Relaxed point defects in Ti3Mg11O14 (R3)

Each is one defect in a periodic cell, named by the atoms that it adds and removes. Nearby atoms may have rearranged, and its site needn't be the most stable one. Unless it was free, the lattice is the bulk crystal's, which may come from another functional.

One Ti vacancy (Mg44O56Ti11, net moment 2 μB), relaxed in r2SCAN:
111
Lattice="-7.8512 4.5364 -4.958 -7.8538 -4.5364 4.962 7.8513 9.0648 4.9506" pbc="T T T"
Ti -6.415 4.833 -3.73
O -4.527 5.142 -2.505
O -6.716 3.228 -2.425
O -7.324 6.148 -2.399
O -5.108 7.997 -2.443
Mg -3.418 8.465 -1.383
Mg -7.295 1.635 -1.29
Mg -2.819 5.505 -1.302
Mg -5.632 6.465 -1.28
Mg -10.109 2.547 -1.241
Mg -2.261 2.565 -1.228
Mg -5.03 3.574 -1.222
Mg -7.878 4.52 -1.149
O -3.91 6.806 -0.259
O -11.157 3.785 -0.091
O -10.658 0.932 -0.008
O -2.807 0.957 0.014
O -5.627 1.938 -0.005
O -8.383 2.885 -0.01
O -0.572 2.867 0.008
O -3.363 3.874 -0.011
O -6.188 4.863 -0.005
O -1.178 5.818 -0.006
O -1.706 8.745 -0.007
Mg -11.281 -0.628 1.234
Mg -3.445 -0.646 1.248
Ti -6.418 0.275 1.234
Ti -8.832 1.121 1.215
Ti -0.971 1.127 1.236
Mg -11.802 2.33 1.232
Mg 1.211 3.346 1.222
Mg -9.629 4.194 1.229
Mg -1.673 4.165 1.235
Ti -4.422 5.41 1.217
Mg -7.329 6.148 1.233
Mg 0.595 6.135 1.226
Ti -2.478 7.074 1.211
Ti -4.908 7.907 1.201
Mg -0.035 9.051 1.226
Mg -2.799 10.072 1.201
Ti -0.51 12.186 1.203
Mg -3.938 2.265 1.267
Mg -6.715 3.269 1.256
O -10.09 2.58 2.447
O -0.599 7.437 2.448
O 1.705 9.388 2.416
O -1.13 10.388 2.436
O -6.715 -1.317 2.539
O -1.71 -0.326 2.529
O -4.509 0.645 2.492
O -7.308 1.653 2.537
O -2.236 2.575 2.481
O -5.057 3.563 2.485
O -7.85 4.532 2.48
O -0.009 4.527 2.47
O 2.182 6.547 2.537
O -3.37 8.45 2.545
O 3.912 11.329 2.473
O -9.578 -0.336 2.553
O -10.565 5.539 2.552
O -2.775 5.492 2.563
O -5.659 6.46 2.574
Mg 1.725 4.839 3.634
Mg -7.3 -2.897 3.664
Mg -8.461 2.924 3.718
Mg -0.584 2.925 3.727
Mg -3.368 3.897 3.662
Mg -6.179 4.819 3.72
Mg -8.966 5.824 3.724
Mg -1.094 5.843 3.711
Mg 3.898 6.754 3.68
Mg -6.732 7.768 3.652
Mg 1.111 7.751 3.675
Mg -1.709 8.733 3.661
Mg -4.518 9.737 3.71
Mg 3.338 9.718 3.737
Mg -5.035 -0.919 3.796
Mg -7.895 -0.009 3.784
Mg -2.859 0.925 3.762
Mg -5.622 1.888 3.756
Mg -3.94 6.803 3.769
O -0.005 9.072 4.687
O -3.912 2.34 4.849
O -6.296 0.316 4.878
O -6.754 3.233 4.949
O 3.377 5.175 4.916
O 0.558 6.16 4.944
O -5.649 -2.615 4.963
O -1.15 1.269 4.956
O 1.099 3.221 4.959
O -1.689 4.223 4.958
O -4.479 5.189 4.962
O -7.305 6.17 4.955
O -2.263 7.146 4.951
O 5.607 7.162 4.956
O -5.096 8.089 4.955
O 2.767 8.096 4.957
Ti -2.397 2.557 6.193
Ti -4.964 3.445 6.191
Mg 0.014 4.552 6.172
Mg -2.779 5.541 6.193
Mg -5.602 6.449 6.182
Mg 2.256 6.422 6.169
Ti -0.497 7.673 6.167
O -0.602 2.911 7.382
O 1.682 4.851 7.412
O -1.143 5.845 7.419
O 3.909 6.779 7.403
O -3.38 3.917 7.518
Mg -1.72 4.207 8.629
O -0.02 4.521 9.66
